Relaxed point defects in TaGeIr (F-43m)

Each is one defect in a periodic cell, named by the atoms that it adds and removes. Nearby atoms may have rearranged, and its site needn't be the most stable one. Unless it was free, the lattice is the bulk crystal's, which may come from another functional.

One Ta vacancy (Ge36Ir36Ta35, charge -5), loosely relaxed in r2SCAN:
107
Lattice="0 -5.9837 11.9674 11.9674 0 5.9837 -5.9837 11.9674 0" pbc="T T T"
Ge -2.992 5.985 0
Ir -1.492 4.495 1.493
Ir 1.601 1.601 1.596
Ge 0.004 -0.001 2.83
Ta 2.99 0.005 2.984
Ge 5.979 -0.001 2.992
Ta 0.012 2.985 2.98
Ge 3.02 3.02 3.018
Ta -2.99 5.982 2.988
Ge -0.001 5.977 2.991
Ta 2.999 5.992 2.999
Ge -2.995 8.976 2.989
Ta 0.001 8.98 2.992
Ir 1.499 -1.493 4.491
Ir -1.489 1.496 4.485
Ir 4.508 1.509 4.502
Ir 1.505 4.504 4.502
Ir -1.495 7.481 4.488
Ir 4.489 7.482 4.493
Ir 1.491 10.475 4.49
Ta 0.008 0 5.95
Ge 3.004 -0.001 5.971
Ta 6.015 0 5.986
Ge 9.133 0.003 5.984
Ta -2.984 2.986 5.974
Ge 0.006 2.988 5.969
Ta 3.004 2.998 5.984
Ge 5.997 3.008 5.988
Ta 8.986 2.99 5.977
Ge -2.994 5.983 5.989
Ta -0.001 5.986 5.981
Ge 2.994 5.997 5.991
Ta 5.984 6.015 5.991
Ta -2.996 8.974 5.984
Ge 0.004 8.976 5.983
Ta 2.999 8.985 5.993
Ge 5.983 9.131 5.987
Ir 4.49 -1.494 7.479
Ir 1.504 1.498 7.472
Ir 7.477 1.501 7.479
Ir -1.482 4.479 7.465
Ir 4.488 4.496 7.488
Ir -4.49 7.478 7.475
Ir 1.481 7.467 7.49
Ir 7.479 7.476 7.482
Ir 4.386 10.368 7.584
Ge -2.967 2.962 8.947
Ta -0.006 -3 8.979
Ge 2.987 -2.997 8.974
Ge 0.004 -0.014 8.958
Ta 2.992 -0.007 8.973
Ge 5.988 0.003 8.971
Ta 8.985 -0.005 8.965
Ta 0.001 2.981 8.969
Ge 2.99 2.992 8.975
Ta 5.992 2.994 8.975
Ge 8.98 2.992 8.971
Ta -3.002 5.974 8.982
Ge -0.017 5.975 8.979
Ta 2.987 5.982 8.986
Ge 5.983 5.994 8.988
Ge 2.963 8.948 9.003
Ta -0.009 8.968 8.98
Ta 5.978 8.983 8.972
Ir -4.386 4.382 10.369
Ir 1.496 -1.489 10.467
Ir 7.461 -1.498 10.479
Ir -1.481 1.478 10.46
Ir 4.484 1.502 10.467
Ir 1.488 4.481 10.472
Ir 7.48 4.489 10.474
Ir -1.498 7.476 10.472
Ir 4.477 7.465 10.491
Ge 8.974 0 11.946
Ge 0.001 -3.151 11.963
Ta 2.982 -3 11.972
Ge 5.963 -2.992 11.965
Ta 8.966 -2.993 11.966
Ta 0.004 -0.031 11.967
Ge 2.987 -0.006 11.964
Ta 5.979 0.005 11.962
Ta -2.999 2.994 11.961
Ge -0.013 2.977 11.968
Ta 2.99 2.993 11.974
Ge 5.98 2.996 11.972
Ge -3.155 5.978 11.966
Ta -0.033 5.977 11.967
Ge 2.973 5.978 11.98
Ta 5.984 5.98 11.998
Ge 5.983 8.973 11.964
Ir 10.467 -1.483 13.439
Ir 7.484 1.489 13.443
Ir 7.457 -4.481 13.452
Ir 4.497 -1.475 13.465
Ir 1.496 1.495 13.464
Ir -1.493 4.487 13.462
Ir 4.484 4.489 13.459
Ge 8.945 -2.963 14.928
Ta 8.978 0 14.948
Ta 5.984 -2.981 14.961
Ge 5.982 0.019 14.958
Ge 2.989 2.995 14.963
Ta 5.989 3 14.967
Ta 2.996 5.989 14.968
Ge 5.978 5.98 15.118
Ir 10.368 -4.38 16.35
Ir 7.47 -1.471 16.449

Ir in place of one Ge atom (Ge35Ir37Ta36, charge -4, atomic moments summing to 0.8 μB), relaxed in r2SCAN:
108
Lattice="0 -5.9837 11.9674 11.9674 0 5.9837 -5.9837 11.9674 0" pbc="T T T"
Ir 1.383 1.4 1.383
Ir -1.484 4.507 1.487
Ge 0.001 -0.004 2.968
Ta 3.012 0.122 2.976
Ta 0.094 2.991 2.992
Ir 2.919 2.99 2.973
Ta 3.017 5.878 3.002
Ta -2.977 5.997 2.984
Ge -0.003 5.999 3.007
Ge -2.996 9.024 2.983
Ta 0.005 8.972 2.978
Ge 0.01 11.957 3.004
Ir 1.499 -1.472 4.488
Ir -1.476 1.5 4.493
Ir -1.52 7.518 4.483
Ir 4.502 7.461 4.487
Ir 1.519 10.439 4.477
Ir 4.604 1.402 4.584
Ir 1.399 4.596 4.582
Ta 3.015 3.006 5.866
Ge 0.005 -2.98 5.982
Ta 0.021 0.015 5.976
Ge 3.016 0.005 5.986
Ta 6.03 -0.041 6.022
Ge 8.978 -0.013 5.977
Ta -2.97 3.001 5.975
Ge 0.003 3.02 5.988
Ge 6.003 2.98 5.984
Ta 8.985 3.003 5.978
Ge -2.996 6.001 5.991
Ta -0.041 6.03 6.018
Ge 2.977 5.985 5.989
Ta 5.989 5.975 5.973
Ta 3.002 8.95 5.982
Ta -2.998 8.998 5.995
Ge 0.001 8.976 5.994
Ge 5.985 8.961 5.976
Ir 4.487 -1.509 7.51
Ir 1.501 1.504 7.464
Ir 7.518 1.506 7.495
Ir -1.51 4.495 7.503
Ir 4.501 4.5 7.466
Ir -4.494 7.488 7.487
Ir 1.504 7.492 7.507
Ir 7.488 7.487 7.475
Ir 4.479 10.442 7.481
Ge 2.993 3.002 8.931
Ta 0 -2.982 8.984
Ge 2.987 -2.992 9.02
Ta 5.988 -2.995 8.998
Ge 0.011 0.004 8.973
Ta 2.991 0.006 8.976
Ge 6.003 0.004 8.975
Ta 9.006 0.001 8.977
Ge -2.981 2.987 8.979
Ta 0.009 2.991 8.969
Ta 6.006 3.006 8.959
Ge 9.019 3.007 8.976
Ta -2.994 5.991 8.991
Ge -0.002 5.988 8.989
Ta 3.004 5.98 8.973
Ge 5.991 5.99 8.968
Ge 3.005 8.966 8.984
Ta 5.998 8.981 8.979
Ir 4.493 1.527 10.439
Ir -4.486 4.464 10.448
Ir 1.497 -1.487 10.483
Ir 7.513 -1.497 10.46
Ir -1.484 1.497 10.47
Ir 1.5 4.49 10.467
Ir 7.494 4.506 10.468
Ir -1.491 7.475 10.491
Ir 4.501 7.477 10.479
Ta 6.026 0.042 11.923
Ge -0.011 -3.002 11.954
Ge 5.997 -2.974 11.964
Ta 8.983 -2.993 11.971
Ge -2.987 0.003 11.961
Ta 0.018 -0.006 11.974
Ge 3.016 0.002 11.958
Ge 8.996 0.009 11.962
Ta -2.981 2.996 11.964
Ge 0.007 2.99 11.967
Ta 2.993 2.981 11.958
Ge 5.997 3.002 11.953
Ge -3.016 5.976 11.962
Ta 0 5.989 11.976
Ge 2.991 5.983 11.964
Ta 5.993 5.984 11.968
Ta 3.012 -3.007 12.078
Ir 4.598 -1.397 13.366
Ir -1.488 4.502 13.449
Ir 4.491 4.481 13.449
Ir 7.474 -4.487 13.456
Ir 10.478 -1.487 13.461
Ir 1.504 1.485 13.454
Ir 7.51 1.518 13.457
Ge 8.941 -2.983 14.946
Ge 6.002 0.003 14.936
Ge 3.002 2.947 14.949
Ta 2.983 5.97 14.945
Ge 5.974 5.977 14.948
Ta 5.891 -2.99 14.957
Ta 8.983 0.002 14.958
Ta 5.984 2.976 14.95
Ir 10.443 -4.48 16.421
Ir 7.478 -1.486 16.45
Ta 5.938 5.943 17.903

One Ta vacancy (Ge36Ir36Ta35, charge -4, atomic moments summing to 0.8 μB), relaxed in r2SCAN:
107
Lattice="0 -5.9837 11.9674 11.9674 0 5.9837 -5.9837 11.9674 0" pbc="T T T"
Ir 1.574 1.541 1.536
Ir -1.488 4.492 1.493
Ge 0 -0.008 2.871
Ta 2.992 -0.016 2.983
Ge 5.984 0 2.991
Ta 0.008 2.965 2.964
Ge 3.001 2.995 2.991
Ta -2.986 5.975 2.989
Ge 0.002 5.971 2.99
Ta 2.998 5.985 2.995
Ge -2.991 8.966 2.997
Ta 0.008 8.971 2.998
Ir 1.503 -1.496 4.497
Ir -1.489 1.499 4.489
Ir 4.495 1.507 4.488
Ir 1.506 4.487 4.487
Ir -1.489 7.471 4.492
Ir 4.49 7.476 4.488
Ir 1.487 10.473 4.491
Ta 0.006 -0.001 5.961
Ge 3.002 0.001 5.976
Ta 6.006 0.002 5.98
Ge 9.127 0.002 5.984
Ta -2.987 2.988 5.979
Ge 0.003 2.989 5.972
Ta 3 2.991 5.979
Ge 5.99 3.004 5.982
Ta 8.984 2.983 5.975
Ge -2.992 5.98 5.987
Ta 0.005 5.974 5.98
Ge 2.992 5.989 5.985
Ta 5.985 6.001 5.989
Ge 8.974 5.979 5.981
Ta -2.989 8.974 5.983
Ge 0.005 8.972 5.985
Ta 3.001 8.986 5.99
Ge 5.98 9.086 5.995
Ir 4.494 -1.492 7.478
Ir 1.501 1.501 7.473
Ir 7.469 1.5 7.476
Ir -1.492 4.479 7.476
Ir 4.484 4.491 7.483
Ir -4.483 7.481 7.469
Ir 1.485 7.464 7.488
Ir 7.484 7.466 7.485
Ir 4.398 10.374 7.577
Ta 0.001 -2.997 8.976
Ge 2.99 -2.988 8.969
Ge -0.002 -0.005 8.96
Ta 2.994 0 8.97
Ge 5.987 0.004 8.974
Ta 8.984 -0.002 8.96
Ge -2.987 2.99 8.974
Ta -0.001 2.984 8.972
Ge 2.991 2.99 8.975
Ta 5.99 2.993 8.972
Ge 8.978 2.989 8.969
Ta -2.999 5.994 8.983
Ge -0.008 5.973 8.977
Ta 2.99 5.979 8.984
Ge 5.981 5.988 8.986
Ta 0.001 8.974 8.974
Ge 2.969 8.951 8.999
Ta 5.986 8.98 8.973
Ir -4.416 4.446 10.433
Ir 1.5 -1.479 10.462
Ir 7.464 -1.496 10.479
Ir -1.495 1.491 10.461
Ir 4.487 1.502 10.47
Ir 1.492 4.48 10.471
Ir 7.48 4.486 10.474
Ir -1.486 7.483 10.464
Ir 4.475 7.466 10.488
Ge -0.002 -3.113 11.955
Ta 2.984 -3 11.95
Ge 5.971 -2.99 11.965
Ta 8.969 -2.991 11.967
Ge 11.964 -2.992 11.966
Ta 0 -0.02 11.963
Ge 2.99 -0.003 11.963
Ta 5.982 0.007 11.968
Ge 8.969 0.006 11.953
Ta -2.998 2.992 11.983
Ge -0.006 2.978 11.967
Ta 2.993 2.992 11.974
Ge 5.982 2.995 11.974
Ge -3.049 5.98 11.968
Ta -0.012 5.977 11.968
Ge 2.979 5.977 11.98
Ta 5.986 5.982 11.987
Ir 10.46 -1.479 13.443
Ir 7.462 -4.478 13.452
Ir 4.49 -1.485 13.461
Ir 1.498 1.491 13.462
Ir 7.484 1.503 13.46
Ir -1.482 4.478 13.467
Ir 4.488 4.485 13.459
Ge 8.951 -2.967 14.933
Ta 5.982 -2.987 14.956
Ge 5.98 0.016 14.956
Ta 8.973 0.004 14.953
Ge 2.99 2.994 14.964
Ta 5.985 3.017 14.986
Ta 2.997 5.987 14.973
Ge 5.977 5.988 15.075
Ir 10.382 -4.388 16.357
Ir 7.467 -1.477 16.443
